Relaxed structures from a DFT study of one Ar atom in porous organosilicate glass (SiCOH) with two methyl groups to three Si (modelled as Si27C18O45H54)

They can include metastable forms, forms that only their symmetry keeps from distorting, and reference structures, such as a clean host or a free molecule. Many lattices were held, and may come from another functional. Learned potentials proposed many of the starting structures, and made any amorphous part.

A cell of the film (18 C, 54 H, 45 O and 27 Si atoms), relaxed in r2SCAN+rVV10:
144
Lattice="13.1147 -0.3886 -0.0922 -0.3884 13.3201 0.3641 -0.1153 0.3827 12.5071" pbc="T T T"
C 11.525 3.223 0.023
O 3.109 1.021 0.171
O 9.449 13.013 0.329
H 11.431 9.777 0.425
C 10.496 10.345 0.365
Si 10.824 12.158 0.44
O 0.799 5.058 0.669
Si 2.034 11.045 0.678
Si 7.97 13.055 0.999
O 8.04 1.26 1.105
H 11.449 2.878 1.06
Si 2.238 5.642 1.144
H 9.857 10.035 1.199
O 1.669 9.604 1.283
H 6.315 3.751 1.541
H 7.989 4.331 1.482
Si 3.132 0.349 1.633
H 3.399 3.561 1.71
O 11.582 12.537 1.836
O 1.932 7.04 1.894
O 2.471 12.073 1.855
C 7.259 3.793 2.094
O 4.587 0.577 2.281
C 3.115 4.468 2.254
H 4.484 8.71 2.276
O 7.991 12.086 2.311
Si 7.859 2.101 2.482
Si 2.061 8.541 2.45
H 6.759 9.302 2.482
O 2.021 1.054 2.568
H 4.027 4.914 2.664
H 7.091 4.369 3.009
H 2.468 4.165 3.084
C 3.758 8.865 3.082
O 12.657 10.564 3.194
O 9.276 2.139 3.276
Si 11.849 11.966 3.318
C 7.207 9.609 3.431
H 3.872 9.894 3.441
Si 5.585 0.266 3.514
O 6.802 1.322 3.459
H 8.233 9.226 3.461
O 0.934 8.71 3.613
Si 7.248 11.437 3.605
O 5.744 12.067 3.719
H 4.018 8.185 3.901
Si 1.241 1.092 3.979
H 11.3 6.335 3.981
O 10.475 11.695 4.11
H 6.644 9.138 4.242
O 0.707 2.584 4.304
O -0.414 13.417 4.278
Si 0.24 9.963 4.359
Si 9.868 2.035 4.788
O 11.302 2.791 4.779
H 9.873 7.04 4.768
O 4.838 0.444 4.927
C 10.826 6.533 4.948
H 2.757 6.157 5.011
O 8.036 11.856 4.966
O 1.37 10.815 5.149
O 10.12 0.484 5.196
O 2.217 0.644 5.178
O 12.249 8.989 5.286
Si 12.807 2.751 5.376
H 10.622 5.564 5.415
Si 9.575 12.202 5.373
H 8.558 3.877 5.758
O 0.098 4.675 5.781
Si 3.589 0.248 5.942
H 7.75 2.317 5.989
C 8.722 2.821 5.998
H 3.052 4.721 5.993
C 2.691 5.755 6.028
Si 11.921 7.563 6.002
H 2.442 8.418 6.288
O 0.235 7.218 6.401
Si 0.945 5.77 6.616
H 3.962 9.268 6.611
Si 2.036 10.786 6.634
H 12.694 0.67 6.71
H 3.361 6.328 6.674
O 3.103 12.004 6.737
H 9.954 10.272 6.845
C 12.92 1.724 6.905
C 2.911 9.186 6.906
C 10.074 11.357 6.925
H 9.123 2.767 7.015
H 11.132 11.551 7.139
H 3.829 2.35 7.203
C 3.827 1.282 7.441
H 0.809 2.164 7.433
O 11.198 7.907 7.417
H 12.217 2.084 7.665
O 0.812 11.026 7.685
H 9.488 11.714 7.778
H 4.78 1.045 7.926
H 2.862 8.847 7.946
H 3.025 1.095 8.163
O 0.887 5.414 8.207
H 4.751 10.166 8.886
Si 11.536 7.969 9.007
H 4.683 7.244 9.06
Si 0.483 10.783 9.247
O 12.51 9.227 9.323
O 12.299 6.598 9.424
H 4.382 5.565 9.527
H 4.612 11.808 9.518
H 2.572 3.551 9.618
Si 0.505 6.073 9.638
H 9.313 7.272 9.745
H 9.439 9.037 9.671
C 4.684 10.755 9.805
C 4.546 6.574 9.916
O -0.115 12.147 9.884
C 9.97 8.122 9.951
O 1.854 10.38 9.991
H 3.973 2.549 10.06
O 1.733 6.999 10.147
H 5.615 10.619 10.362
C 3.134 3.128 10.458
H 5.479 6.571 10.488
O 0.205 4.859 10.649
O 1.338 0.922 10.665
Si 3.239 10.258 10.824
H 6.967 0.191 11.044
Si 3.139 7.154 10.955
H 10.161 8.153 11.028
H 3.544 3.953 11.051
O 3.365 8.72 11.331
Si -0.006 12.963 11.275
Si 2.064 2.099 11.533
O 11.645 13.023 11.697
H 10.984 2.827 11.889
H 9.876 10.462 11.938
H 6.804 11.851 11.978
O 3.139 11.242 12.126
Si 0.042 4.324 12.183
O 0.925 2.963 12.294
O 3.057 6.303 12.336
C 6.588 12.875 12.299
H 10.801 4.509 12.427
O 0.617 12.001 12.423
H 5.582 12.884 12.733

A cell of the film with one added Ar (1 Ar, 18 C, 54 H, 45 O and 27 Si atoms), relaxed in r2SCAN+rVV10:
145
Lattice="13.1147 -0.3886 -0.0922 -0.3884 13.3201 0.3641 -0.1153 0.3827 12.5071" pbc="T T T"
O 9.861 -0.204 -0.041
C 11.555 3.232 0.028
O 3.134 1.019 0.168
H 11.377 9.833 0.282
C 10.45 10.415 0.271
Si 10.82 12.214 0.419
Si 8.377 -0.205 0.623
O 0.835 5.059 0.663
Si 2.031 11.056 0.686
O 8.015 1.301 1.12
H 11.476 2.906 1.071
Si 2.274 5.648 1.135
H 9.824 10.068 1.101
Ar 11.652 7.032 1.258
O 1.665 9.612 1.285
Si 3.126 0.358 1.635
H 6.27 3.762 1.595
H 7.937 4.365 1.56
H 3.436 3.569 1.704
O 11.574 12.527 1.832
O 1.967 7.047 1.882
O 2.465 12.081 1.866
C 7.209 3.806 2.156
C 3.147 4.475 2.248
O 4.567 0.59 2.311
H 4.495 8.763 2.296
H 6.833 9.335 2.332
O 8.036 12.124 2.281
Si 2.07 8.548 2.447
O 1.995 1.073 2.539
Si 7.83 2.115 2.515
H 4.056 4.922 2.666
H 2.495 4.169 3.073
H 7.027 4.363 3.08
C 3.757 8.892 3.094
O 12.653 10.541 3.176
O 9.252 2.159 3.299
H 8.283 9.236 3.342
C 7.253 9.609 3.303
Si 11.849 11.946 3.308
Si 5.586 0.231 3.513
O 6.789 1.306 3.486
H 3.849 9.916 3.472
Si 7.273 11.43 3.541
O 0.936 8.69 3.606
O 5.764 12.05 3.638
H 4.018 8.203 3.905
Si 1.234 1.086 3.963
H 6.677 9.099 4.08
O 10.482 11.667 4.108
H 11.195 6.126 4.171
O 0.693 2.57 4.312
Si 0.209 9.927 4.346
O -0.411 13.397 4.267
Si 9.853 2.016 4.804
O 11.289 2.768 4.799
O 4.853 0.326 4.941
H 9.805 6.983 4.873
O 8.032 11.816 4.929
H 2.723 6.171 4.986
O 2.237 0.632 5.137
C 10.74 6.462 5.108
O 10.102 0.457 5.175
O 12.19 8.932 5.229
O 1.313 10.776 5.176
Si 12.797 2.732 5.39
Si 9.564 12.174 5.357
H 10.5 5.567 5.69
H 8.533 3.833 5.808
O 0.082 4.658 5.794
Si 3.578 0.207 5.937
H 3.026 4.719 5.943
H 7.748 2.26 6.031
C 8.714 2.778 6.036
C 2.67 5.754 5.998
Si 11.89 7.551 6.038
H 2.408 8.389 6.321
O 0.211 7.207 6.403
Si 0.933 5.764 6.612
H 3.352 6.314 6.643
H 12.684 0.651 6.721
H 3.919 9.25 6.652
Si 1.974 10.751 6.662
O 3.025 11.982 6.776
C 12.922 1.702 6.915
C 2.867 9.163 6.94
H 9.881 10.26 6.866
C 10.048 11.34 6.92
H 9.127 2.717 7.048
H 11.116 11.493 7.113
H 3.855 2.334 7.151
C 3.832 1.271 7.412
H 0.818 2.132 7.429
O 11.239 7.98 7.465
H 12.233 2.067 7.685
O 0.738 10.966 7.706
H 9.491 11.74 7.773
H 4.78 1.027 7.902
H 2.812 8.827 7.98
H 3.026 1.115 8.138
O 0.901 5.417 8.205
H 4.751 10.203 8.891
H 4.681 7.276 9.04
Si 11.547 7.974 9.061
Si 0.466 10.78 9.287
O 12.307 6.587 9.43
H 4.404 5.594 9.516
O 12.511 9.22 9.45
H 2.611 3.555 9.616
Si 0.52 6.071 9.638
H 4.648 11.832 9.564
H 9.425 8.998 9.711
H 9.326 7.23 9.764
C 4.699 10.771 9.824
C 4.558 6.607 9.9
O -0.123 12.162 9.894
C 9.967 8.088 9.988
O 1.868 10.419 9.992
H 4.007 2.551 10.06
O 1.743 7.003 10.147
H 5.628 10.602 10.376
C 3.17 3.132 10.457
H 5.495 6.617 10.465
O 0.23 4.853 10.646
O 1.372 0.929 10.655
Si 3.246 10.278 10.833
Si 3.152 7.169 10.948
H 6.98 0.266 11.035
H 3.581 3.957 11.049
H 10.144 8.111 11.067
O 3.361 8.736 11.331
Si 0.006 12.987 11.278
Si 2.095 2.103 11.529
O 11.668 13.083 11.699
H 9.81 10.584 11.841
H 11.014 2.825 11.907
H 6.871 11.92 11.922
O 3.142 11.255 12.14
Si 0.072 4.325 12.183
O 0.954 2.963 12.29
O 3.089 6.309 12.325
C 6.623 12.927 12.272
H 10.831 4.517 12.415
O 0.618 12.019 12.427
H 5.618 12.893 12.708

A cell of the film with one added Ar (1 Ar, 18 C, 54 H, 45 O and 27 Si atoms), relaxed in r2SCAN+rVV10:
145
Lattice="13.1147 -0.3886 -0.0922 -0.3884 13.3201 0.3641 -0.1153 0.3827 12.5071" pbc="T T T"
O 3.128 1.028 0.181
C 10.502 10.357 0.345
O 9.448 13.021 0.33
H 11.434 9.788 0.427
Si 10.825 12.169 0.443
O 0.821 5.09 0.65
Si 2.042 11.052 0.679
H 11.482 2.892 1.047
Si 7.972 13.045 1.009
O 8.024 1.248 1.108
Si 2.266 5.656 1.133
H 9.837 10.038 1.156
O 1.688 9.607 1.281
H 7.959 4.318 1.481
Si 3.139 0.352 1.641
H 6.29 3.724 1.553
H 3.413 3.56 1.673
O 11.572 12.541 1.847
O 1.974 7.046 1.903
O 2.482 12.075 1.857
C 7.237 3.775 2.1
C 3.13 4.46 2.23
O 4.587 0.578 2.304
H 4.494 8.758 2.333
O 8.014 12.085 2.327
H 6.8 9.307 2.418
Si 7.852 2.089 2.488
Si 2.07 8.551 2.459
O 2.016 1.054 2.566
H 4.041 4.894 2.655
H 2.475 4.147 3.05
H 7.072 4.353 3.014
C 3.75 8.896 3.124
O 12.657 10.568 3.195
O 9.274 2.135 3.271
Si 11.846 11.969 3.327
C 7.207 9.59 3.393
Si 5.593 0.248 3.526
O 6.809 1.304 3.476
H 8.229 9.199 3.459
H 3.842 9.923 3.493
O 0.92 8.706 3.6
Si 7.255 11.415 3.602
O 5.752 12.052 3.709
H 4.003 8.214 3.943
Si 1.246 1.088 3.983
H 11.245 6.31 4.003
O 10.478 11.691 4.126
H 6.606 9.107 4.167
O 0.721 2.581 4.323
O -0.416 13.422 4.284
Si 0.226 9.953 4.356
Si 9.859 2.024 4.786
O 11.304 2.757 4.779
H 9.83 7.022 4.808
O 4.853 0.409 4.945
H 2.701 6.158 4.943
C 10.788 6.518 4.976
O 8.034 11.805 4.977
O 10.079 0.471 5.201
O 2.23 0.626 5.17
O 1.353 10.793 5.162
O 12.223 8.975 5.268
Si 12.804 2.733 5.388
Si 9.565 12.186 5.384
H 10.594 5.554 5.457
H 8.563 3.887 5.742
O 0.073 4.661 5.802
Si 3.592 0.224 5.947
H 3.024 4.718 5.91
H 7.747 2.334 5.992
C 8.722 2.833 5.991
C 2.666 5.753 5.96
Si 11.9 7.557 6.002
H 2.434 8.402 6.294
O 0.216 7.212 6.386
Si 0.938 5.77 6.599
H 3.359 6.321 6.587
Si 2.019 10.767 6.647
H 12.718 0.644 6.711
H 3.946 9.251 6.653
O 3.092 11.981 6.744
H 10.019 10.268 6.846
C 12.921 1.701 6.914
C 2.889 9.166 6.928
C 10.077 11.356 6.94
H 9.128 2.785 7.006
H 3.822 2.326 7.209
Ar 7.205 8.934 7.244
H 11.116 11.607 7.179
C 3.824 1.258 7.446
O 11.197 7.918 7.423
H 0.805 2.158 7.451
H 12.204 2.042 7.669
O 0.796 11.02 7.698
H 9.451 11.67 7.782
H 4.779 1.026 7.931
H 2.821 8.819 7.963
H 3.023 1.067 8.169
O 0.926 5.437 8.195
H 4.716 10.206 8.851
H 4.692 7.25 9.035
Si 11.536 7.97 9.014
O 12.48 9.247 9.345
Si 0.468 10.789 9.262
O 12.328 6.611 9.414
H 4.424 5.576 9.537
H 4.555 11.849 9.478
H 2.611 3.538 9.611
Si 0.537 6.089 9.627
H 9.314 7.239 9.731
H 9.431 9.006 9.7
C 4.654 10.798 9.769
C 4.575 6.594 9.905
O -0.112 12.163 9.895
C 9.968 8.087 9.959
O 1.834 10.372 10.006
H 4.004 2.531 10.063
O 1.761 7.016 10.143
H 5.598 10.685 10.309
C 3.169 3.119 10.455
H 5.514 6.618 10.467
O 0.237 4.87 10.633
O 1.352 0.931 10.679
Si 3.237 10.276 10.813
Si 3.169 7.173 10.947
H 3.583 3.947 11.04
H 10.157 8.094 11.037
H 6.958 0.138 11.057
O 3.396 8.74 11.317
Si 0.001 12.976 11.288
Si 2.09 2.107 11.538
O 11.656 13.047 11.712
H 11.024 2.834 11.877
H 9.911 10.484 11.901
H 6.822 11.81 12.012
O 3.14 11.258 12.118
Si 0.073 4.346 12.171
O 0.962 2.989 12.293
O 3.089 6.325 12.33
C 6.592 12.835 12.321
H 10.825 4.516 12.409
O 0.619 12.009 12.434
C 11.442 3.618 12.516
H 5.588 12.836 12.758

A cell of the film with one added Ar (1 Ar, 18 C, 54 H, 45 O and 27 Si atoms), relaxed in r2SCAN+rVV10:
145
Lattice="13.1147 -0.3886 -0.0922 -0.3884 13.3201 0.3641 -0.1153 0.3827 12.5071" pbc="T T T"
O 9.874 -0.251 -0.043
C 11.53 3.21 0.037
O 3.123 1.036 0.167
C 10.515 10.389 0.323
H 11.445 9.815 0.401
Si 10.85 12.198 0.436
O 0.801 5.05 0.68
Si 2.053 11.063 0.686
Si 7.99 13.089 0.956
O 8.045 1.276 1.106
H 11.46 2.857 1.071
Si 2.238 5.646 1.146
H 9.847 10.063 1.128
O 1.67 9.628 1.295
H 8.087 4.332 1.542
Si 3.123 0.375 1.633
H 6.395 3.803 1.593
H 3.409 3.577 1.732
O 11.594 12.551 1.846
O 1.926 7.055 1.875
O 2.495 12.092 1.859
C 7.34 3.807 2.146
O 7.986 12.074 2.232
O 4.556 0.637 2.316
C 3.119 4.487 2.268
H 4.476 8.713 2.297
H 6.743 9.295 2.408
O 1.976 1.065 2.537
Si 7.886 2.09 2.503
Si 2.052 8.549 2.45
H 4.028 4.941 2.677
H 2.472 4.186 3.1
H 7.191 4.373 3.07
C 3.744 8.867 3.098
O 12.651 10.567 3.201
O 9.303 2.061 3.299
Si 11.848 11.973 3.327
H 8.21 9.223 3.397
C 7.185 9.609 3.358
Si 5.586 0.269 3.505
O 6.803 1.325 3.46
H 3.856 9.895 3.459
Si 7.232 11.437 3.526
O 0.918 8.706 3.608
O 5.731 12.076 3.629
H 3.997 8.185 3.917
Si 1.24 1.092 3.974
H 11.25 6.314 4.027
O 10.468 11.703 4.107
H 6.616 9.146 4.169
O 0.709 2.579 4.325
O -0.416 13.415 4.299
Si 0.228 9.957 4.361
Si 9.865 1.985 4.825
O 11.299 2.74 4.826
H 9.838 7.042 4.821
O 4.878 0.391 4.945
O 8.009 11.861 4.891
H 2.749 6.146 5.025
C 10.79 6.529 4.996
O 2.255 0.637 5.136
O 1.358 10.799 5.16
O 10.101 0.439 5.264
O 12.232 8.98 5.281
Si 12.811 2.733 5.406
Si 9.537 12.168 5.362
H 10.585 5.57 5.481
H 8.504 3.837 5.702
O 0.078 4.668 5.793
Si 3.603 0.23 5.935
H 7.74 2.267 6.012
C 8.697 2.799 5.995
H 3.035 4.711 6.011
C 2.675 5.746 6.042
Si 11.908 7.566 6.02
H 2.444 8.409 6.294
O 0.221 7.214 6.404
Si 0.927 5.765 6.623
H 3.956 9.265 6.633
Si 2.022 10.773 6.645
H 3.342 6.318 6.691
H 9.911 10.16 6.716
O 3.086 11.994 6.749
H 12.714 0.664 6.755
C 12.955 1.717 6.939
C 2.903 9.177 6.919
C 9.957 11.24 6.889
H 9.099 2.807 7.013
H 3.845 2.343 7.182
H 10.974 11.476 7.222
C 3.829 1.276 7.427
H 0.852 2.151 7.447
O 11.207 7.933 7.44
H 12.27 2.087 7.71
O 0.796 11.01 7.695
H 9.265 11.491 7.699
H 4.774 1.033 7.925
H 2.847 8.833 7.957
H 3.018 1.101 8.142
O 0.868 5.412 8.214
H 4.761 10.152 8.899
Ar 9.752 0.602 9.017
Si 11.537 7.983 9.032
H 4.686 7.268 9.071
Si 0.485 10.789 9.264
O 12.295 6.606 9.439
O 12.513 9.235 9.366
H 4.392 5.584 9.523
H 2.589 3.578 9.62
Si 0.497 6.075 9.646
H 4.67 11.789 9.558
H 9.306 7.286 9.745
H 9.442 9.052 9.706
C 4.706 10.728 9.826
C 4.549 6.59 9.921
O -0.109 12.16 9.891
C 9.967 8.128 9.971
O 1.866 10.4 9.997
H 3.99 2.575 10.051
O 1.733 6.995 10.146
H 5.628 10.554 10.389
C 3.153 3.152 10.456
H 5.48 6.587 10.497
O 1.375 0.935 10.644
O 0.194 4.864 10.658
Si 3.245 10.257 10.836
H 7.008 0.342 11.001
Si 3.135 7.154 10.959
H 10.153 8.136 11.049
H 3.564 3.973 11.052
O 3.347 8.719 11.347
Si 0.021 12.987 11.274
Si 2.084 2.114 11.524
O 11.685 13.072 11.709
H 6.89 11.971 11.805
H 10.988 2.818 11.899
H 9.926 10.527 11.874
O 3.158 11.244 12.137
Si 0.044 4.321 12.19
C 6.638 12.958 12.204
O 0.934 2.963 12.282
O 3.056 6.293 12.335
O 0.644 12.028 12.424
H 10.803 4.496 12.452
H 5.628 12.905 12.625

A cell of the film with one added Ar (1 Ar, 18 C, 54 H, 45 O and 27 Si atoms), relaxed in r2SCAN+rVV10:
145
Lattice="13.1147 -0.3886 -0.0922 -0.3884 13.3201 0.3641 -0.1153 0.3827 12.5071" pbc="T T T"
C 11.544 3.246 0.032
O 3.114 1.03 0.162
C 10.507 10.342 0.312
O 9.432 12.998 0.31
H 11.443 9.779 0.402
Si 10.814 12.156 0.426
O 0.821 5.081 0.662
Si 2.035 11.061 0.673
Si 7.96 13.043 0.995
O 8.054 1.241 1.135
H 11.475 2.897 1.068
Si 2.262 5.659 1.142
H 9.836 10.013 1.114
O 1.665 9.62 1.278
H 8.127 4.318 1.52
Si 3.125 0.363 1.626
H 6.43 3.807 1.567
H 3.405 3.569 1.711
O 2.493 12.082 1.847
O 11.546 12.523 1.839
O 1.958 7.057 1.893
C 7.372 3.806 2.124
O 4.565 0.618 2.296
C 3.128 4.479 2.254
H 4.483 8.778 2.251
O 7.98 12.039 2.281
Si 2.069 8.562 2.446
O 1.987 1.054 2.539
Si 7.895 2.088 2.511
H 6.723 9.259 2.612
H 4.044 4.918 2.665
H 7.224 4.384 3.042
H 2.478 4.183 3.084
C 3.765 8.907 3.068
O 12.646 10.558 3.19
O 9.303 2.058 3.321
Si 11.83 11.956 3.318
H 3.865 9.933 3.44
Si 5.577 0.292 3.514
O 6.788 1.354 3.467
H 8.225 9.243 3.548
C 7.196 9.62 3.528
O 0.942 8.718 3.611
Si 7.237 11.454 3.607
O 5.736 12.097 3.689
H 4.049 8.221 3.873
Si 1.222 1.088 3.96
H 11.316 6.309 3.97
O 10.464 11.678 4.124
O 12.683 13.023 4.177
O 0.688 2.578 4.295
H 6.661 9.193 4.381
Si 0.23 9.96 4.357
H 9.88 7.008 4.747
Si 9.886 1.994 4.84
O 11.298 2.791 4.838
O 4.84 0.447 4.936
C 10.835 6.506 4.933
O 8.021 11.935 4.949
H 2.778 6.175 5.014
O 2.215 0.639 5.145
O 1.345 10.818 5.16
O 10.185 0.455 5.266
O 12.235 8.975 5.274
Si 12.82 2.749 5.393
H 10.634 5.538 5.402
Si 9.569 12.188 5.388
H 8.518 3.809 5.781
O 0.122 4.675 5.777
Si 3.576 0.252 5.931
H 7.751 2.23 6.024
C 8.709 2.761 6.033
H 3.073 4.736 5.993
C 2.708 5.769 6.029
Si 11.918 7.546 5.99
H 2.449 8.431 6.266
O 0.241 7.22 6.389
Si 0.96 5.777 6.611
H 3.955 9.281 6.647
Si 2.021 10.791 6.64
H 12.744 0.677 6.744
H 3.374 6.341 6.68
O 3.09 12.009 6.73
H 9.841 10.192 6.789
C 12.975 1.732 6.925
C 2.896 9.19 6.911
C 10.003 11.267 6.915
H 9.108 2.727 7.051
H 3.78 2.358 7.193
H 11.062 11.41 7.158
C 3.794 1.29 7.43
H 0.876 2.176 7.424
O 11.187 7.879 7.404
H 12.294 2.099 7.7
O 0.808 11.037 7.702
H 9.411 11.613 7.768
H 4.752 1.069 7.913
H 2.819 8.832 7.942
H 2.997 1.09 8.155
O 0.9 5.427 8.204
H 4.757 10.124 8.896
Si 11.517 7.965 8.994
H 4.72 7.246 9.063
O 12.438 9.264 9.303
Si 0.45 10.786 9.257
H 4.427 11.8 9.343
O 12.329 6.628 9.424
H 4.39 5.568 9.514
H 2.581 3.563 9.61
Si 0.525 6.09 9.635
H 9.31 7.202 9.723
H 9.388 8.971 9.664
C 4.608 10.798 9.745
C 4.571 6.57 9.913
C 9.945 8.068 9.936
O -0.12 12.161 9.895
H 3.978 2.556 10.046
O 1.792 10.332 10.023
O 1.763 7.001 10.145
H 5.537 10.829 10.321
C 3.144 3.139 10.448
H 5.504 6.545 10.484
O 0.212 4.878 10.645
O 1.338 0.942 10.658
Si 3.21 10.26 10.808
H 3.56 3.962 11.039
Si 3.168 7.16 10.952
H 10.135 8.095 11.013
H 6.919 0.256 11.066
O 3.396 8.729 11.317
Si -0.008 12.986 11.28
Si 2.071 2.114 11.526
O 11.646 13.053 11.705
H 10.998 2.853 11.897
H 9.927 10.47 11.861
H 6.788 11.896 11.925
O 3.125 11.251 12.106
Si 0.059 4.347 12.181
O 0.94 2.984 12.289
O 3.087 6.318 12.339
Ar 6.905 8.777 12.251
C 6.563 12.903 12.293
H 10.819 4.533 12.444
O 0.615 12.032 12.435
H 5.565 12.88 12.744

A cell of the film with one added Ar (1 Ar, 18 C, 54 H, 45 O and 27 Si atoms), relaxed in r2SCAN+rVV10:
145
Lattice="13.1147 -0.3886 -0.0922 -0.3884 13.3201 0.3641 -0.1153 0.3827 12.5071" pbc="T T T"
O 9.849 -0.266 -0.036
C 11.537 3.212 0.032
O 3.127 1.028 0.174
C 10.469 10.37 0.343
H 11.394 9.787 0.412
Si 10.822 12.177 0.443
O 0.809 5.045 0.679
Si 2.051 11.05 0.694
Si 7.978 13.091 0.992
O 8.041 1.291 1.108
H 11.467 2.857 1.066
Si 2.245 5.638 1.154
H 9.81 10.059 1.163
O 1.696 9.61 1.305
Si 3.134 0.363 1.639
H 6.384 3.82 1.601
H 8.072 4.36 1.555
H 3.419 3.567 1.729
O 11.572 12.532 1.849
O 1.929 7.039 1.896
O 2.496 12.082 1.864
C 7.329 3.825 2.153
O 4.573 0.615 2.312
C 3.126 4.473 2.27
H 4.492 8.678 2.328
O 7.999 12.113 2.298
H 6.763 9.334 2.428
Si 7.884 2.11 2.503
Si 2.065 8.534 2.467
O 1.996 1.057 2.55
H 4.033 4.927 2.683
H 2.478 4.167 3.098
H 7.176 4.383 3.083
C 3.756 8.839 3.123
O 12.665 10.56 3.2
O 9.304 2.088 3.292
Si 11.848 11.958 3.327
H 8.226 9.241 3.42
C 7.201 9.627 3.386
Si 5.591 0.285 3.523
O 6.806 1.343 3.465
H 3.875 9.867 3.485
O 0.926 8.7 3.619
Si 7.247 11.452 3.582
O 5.746 12.089 3.696
H 3.998 8.156 3.945
Si 1.242 1.082 3.977
H 11.29 6.317 3.991
O 10.479 11.668 4.122
H 6.63 9.146 4.184
O 0.726 2.575 4.328
O -0.421 13.416 4.285
Si 0.236 9.953 4.366
Si 9.888 1.994 4.808
O 11.318 2.756 4.804
H 9.859 7.022 4.773
O 4.866 0.446 4.951
H 2.731 6.156 4.994
C 10.815 6.519 4.957
O 8.031 11.854 4.951
O 10.142 0.447 5.226
O 2.237 0.61 5.15
O 1.367 10.797 5.163
O 12.238 8.98 5.288
Si 12.822 2.73 5.403
H 10.615 5.553 5.43
Si 9.571 12.17 5.38
H 8.563 3.834 5.753
O 0.093 4.659 5.809
Si 3.598 0.232 5.94
H 7.764 2.272 5.997
C 8.733 2.782 6.006
H 3.039 4.72 5.972
C 2.679 5.754 6.012
Si 11.909 7.555 6.006
H 2.428 8.405 6.309
O 0.222 7.21 6.405
Si 0.942 5.767 6.624
H 3.358 6.326 6.648
H 3.953 9.239 6.645
Si 2.041 10.777 6.644
H 12.746 0.643 6.729
O 3.124 11.983 6.725
H 9.897 10.217 6.831
C 12.949 1.7 6.929
C 2.898 9.17 6.93
C 10.033 11.298 6.928
H 9.129 2.742 7.026
H 3.703 2.33 7.222
Ar 5.924 4.508 7.247
H 11.089 11.475 7.164
C 3.791 1.263 7.447
O 11.188 7.902 7.422
H 0.835 2.16 7.461
H 12.236 2.042 7.687
O 0.826 11.045 7.7
H 9.434 11.653 7.773
H 4.77 1.099 7.91
H 2.835 8.834 7.97
H 3.02 1.007 8.183
O 0.908 5.425 8.219
H 4.753 10.155 8.896
Si 11.539 7.968 9.009
H 4.665 7.232 9.057
O 12.523 9.219 9.315
Si 0.492 10.782 9.258
O 12.297 6.593 9.424
H 4.349 5.562 9.541
H 4.627 11.8 9.525
H 2.581 3.549 9.615
Si 0.509 6.078 9.648
H 9.309 7.293 9.749
H 9.461 9.057 9.702
C 4.692 10.746 9.814
C 4.53 6.57 9.92
O -0.116 12.135 9.908
H 3.982 2.545 10.044
C 9.98 8.13 9.964
O 1.861 10.378 10.004
O 1.725 7.011 10.171
C 3.147 3.124 10.45
H 5.623 10.605 10.37
H 5.471 6.558 10.481
O 1.361 0.91 10.669
O 0.208 4.861 10.655
Si 3.246 10.258 10.836
H 6.981 0.241 11.035
H 3.561 3.947 11.042
Si 3.137 7.159 10.97
H 10.178 8.141 11.04
Si 0.006 12.96 11.293
O 3.37 8.722 11.351
Si 2.081 2.095 11.53
O 11.662 13.038 11.714
H 10.991 2.823 11.893
H 9.861 10.505 11.905
H 6.824 11.897 11.952
O 3.149 11.249 12.133
Si 0.053 4.318 12.187
O 0.937 2.957 12.284
O 3.064 6.3 12.347
C 6.602 12.916 12.283
H 10.813 4.5 12.449
O 0.627 12.002 12.446
H 5.595 12.917 12.714
